Relaxed surfaces of MgV4O10 (P-1)

Miller indices refer to the conventional cell with roughly a = 5.1 Å, b = 5.4 Å, c = 7.9 Å, alpha = 102.0°, beta = 107.7°, gamma = 100.2°. A slab's termination, or an adsorbate's site, needn't be the most stable one. Unless it was free, the lattice is the bulk crystal's, which may come from another functional.

A (01-1) slab with NH3 added as an adsorbate (H3Mg4NO40V16, net moment 8 μB), relaxed in r2SCAN+U with the first 18 atoms held:
64
Lattice="3.3336 7.7597 0 -9.8912 0 0 0 0 24.9883" pbc="T T F"
O -4.588 1.697 6.067
O 0.361 1.699 6.065
V -4.756 2.755 7.229
V 0.191 2.755 7.228
O -4.143 4.483 7.163
O 0.801 4.484 7.163
O -6.511 2.648 7.937
O -1.565 2.642 7.935
O -4.966 7.034 7.933
O -0.02 7.034 7.933
V -4.213 5.665 8.444
V 0.733 5.665 8.445
O -8.991 1.874 8.81
O -4.046 1.875 8.811
Mg -9.851 0.055 8.913
Mg -4.904 0.055 8.913
O -2.579 6.052 8.987
O 2.368 6.051 8.988
V -7.347 2.249 9.347
V -2.403 2.249 9.343
O -5.112 5.022 9.737
O -0.173 5.021 9.73
O -6.525 0.918 10.048
O -1.579 0.912 10.042
O -7.375 3.593 10.385
O -2.438 3.595 10.372
V -6.753 5.354 10.695
V -1.829 5.364 10.674
O -6.062 7.321 10.821
O -1.121 7.312 10.809
O -3.049 6.088 11.663
O 1.919 6.093 11.673
V -5.654 0.273 11.822
V -0.728 0.298 11.799
O -5.071 2.02 12.212
O -0.122 2.064 12.157
O -0.942 4.762 12.401
O -5.874 4.722 12.47
O -2.375 0.623 12.725
O -7.332 0.629 12.753
V -0.13 3.448 13.135
V -5.081 3.39 13.231
O -1.588 7.286 13.479
O -6.519 7.359 13.501
Mg -2.616 5.537 13.559
Mg 2.36 5.616 13.572
O 1.513 3.812 13.683
O -3.453 3.728 13.761
V -3.304 0.007 14.017
V -4.89 7.745 14.035
O -5.968 3.06 14.64
O -0.956 3.176 14.574
O -4.134 6.384 14.565
O 0.853 6.455 14.609
O -3.514 1.226 15.207
O -8.367 1.181 15.324
V -7.733 2.901 15.275
V -2.61 2.857 15.458
H -0.687 1.186 16.335
O -8.023 3.879 16.492
O -3.07 3.945 16.511
N -1.361 1.768 16.828
H -0.824 2.421 17.39
H -1.896 1.17 17.45

A (01-1) slab with NH3 added as an adsorbate (H3Mg4NO40V16, net moment 8 μB), relaxed in r2SCAN+U with the first 18 atoms held:
64
Lattice="3.3336 7.7597 0 -9.8912 0 0 0 0 24.9883" pbc="T T F"
O -4.588 1.697 6.067
O 0.361 1.699 6.065
V -4.756 2.755 7.229
V 0.191 2.755 7.228
O -4.143 4.483 7.163
O 0.801 4.484 7.163
O -6.511 2.648 7.937
O -1.565 2.642 7.935
O -4.966 7.034 7.933
O -0.02 7.034 7.933
V -4.213 5.665 8.444
V 0.733 5.665 8.445
O -8.991 1.874 8.81
O -4.046 1.875 8.811
Mg -9.851 0.055 8.913
Mg -4.904 0.055 8.913
O -2.579 6.052 8.987
O 2.368 6.051 8.988
V -7.345 2.251 9.346
V -2.404 2.25 9.342
O -5.113 5.033 9.737
O -0.164 5.013 9.738
O -6.51 0.913 10.031
O -1.586 0.915 10.04
O -7.374 3.594 10.383
O -2.432 3.597 10.379
V -6.779 5.368 10.715
V -1.812 5.353 10.663
O -6.07 7.32 10.808
O -1.083 7.317 10.797
O -3.011 6.113 11.653
O 1.942 6.086 11.74
V -5.626 0.293 11.777
V -0.713 0.309 11.801
O -5.038 2.057 12.122
O -0.089 2.078 12.147
O -5.885 4.725 12.466
O -0.932 4.744 12.45
O -7.296 0.678 12.691
O -2.36 0.644 12.75
V -5.097 3.386 13.172
V -0.121 3.42 13.188
O -6.483 7.411 13.449
Mg -2.533 5.569 13.527
O -1.574 7.37 13.482
O -3.449 3.771 13.683
O 1.496 3.793 13.806
Mg -7.413 5.617 13.777
V -4.838 7.731 13.949
V -3.282 0.006 14.03
O -4.084 6.357 14.459
O -5.942 2.984 14.59
O -1.007 3.037 14.578
O 0.774 6.397 14.562
O -8.275 1.065 15.306
O -3.356 1.18 15.328
V -7.698 2.78 15.318
V -2.764 2.909 15.273
N -6.562 5.775 15.801
H -5.619 5.437 15.971
H -6.554 6.759 16.051
O -3.02 3.959 16.435
H -7.161 5.309 16.479
O -7.987 3.563 16.668

A (01-1) slab with NH3 added as an adsorbate (H3Mg4NO40V16, net moment 8 μB), relaxed in r2SCAN+U with the first 18 atoms held:
64
Lattice="3.3336 7.7597 0 -9.8912 0 0 0 0 24.9883" pbc="T T F"
O -4.588 1.697 6.067
O 0.361 1.699 6.065
V -4.756 2.755 7.229
V 0.191 2.755 7.228
O -4.143 4.483 7.163
O 0.801 4.484 7.163
O -6.511 2.648 7.937
O -1.565 2.642 7.935
O -4.966 7.034 7.933
O -0.02 7.034 7.933
V -4.213 5.665 8.444
V 0.733 5.665 8.445
O -8.991 1.874 8.81
O -4.046 1.875 8.811
Mg -9.851 0.055 8.913
Mg -4.904 0.055 8.913
O -2.579 6.052 8.987
O 2.368 6.051 8.988
V -7.346 2.248 9.347
V -2.403 2.248 9.342
O -5.111 5.022 9.737
O -0.174 5.02 9.729
O -6.526 0.917 10.049
O -1.579 0.911 10.042
O -7.375 3.593 10.385
O -2.438 3.594 10.372
V -6.753 5.352 10.694
V -1.83 5.363 10.671
O -6.062 7.319 10.821
O -1.122 7.312 10.809
O -3.05 6.087 11.663
O 1.921 6.09 11.674
V -5.656 0.269 11.823
V -0.728 0.294 11.799
O -5.071 2.015 12.219
O -0.127 2.06 12.164
O -0.943 4.764 12.396
O -5.871 4.718 12.474
O -2.376 0.618 12.725
O -7.335 0.628 12.761
V -0.133 3.45 13.132
V -5.084 3.384 13.238
O -1.591 7.28 13.48
O -6.52 7.355 13.503
Mg -2.619 5.53 13.559
Mg 2.361 5.613 13.574
O 1.511 3.81 13.679
O -3.459 3.723 13.777
V -3.308 0.001 14.014
V -4.893 7.743 14.04
O -5.976 3.055 14.644
O -0.96 3.194 14.574
O -4.132 6.385 14.569
O 0.85 6.449 14.606
O -3.515 1.217 15.205
O -8.375 1.179 15.329
V -7.741 2.902 15.273
V -2.604 2.843 15.464
H -0.583 1.257 16.302
O -8.036 3.882 16.485
O -3.064 3.909 16.537
N -1.341 1.72 16.802
H -1.857 1.012 17.314
H -0.904 2.346 17.472
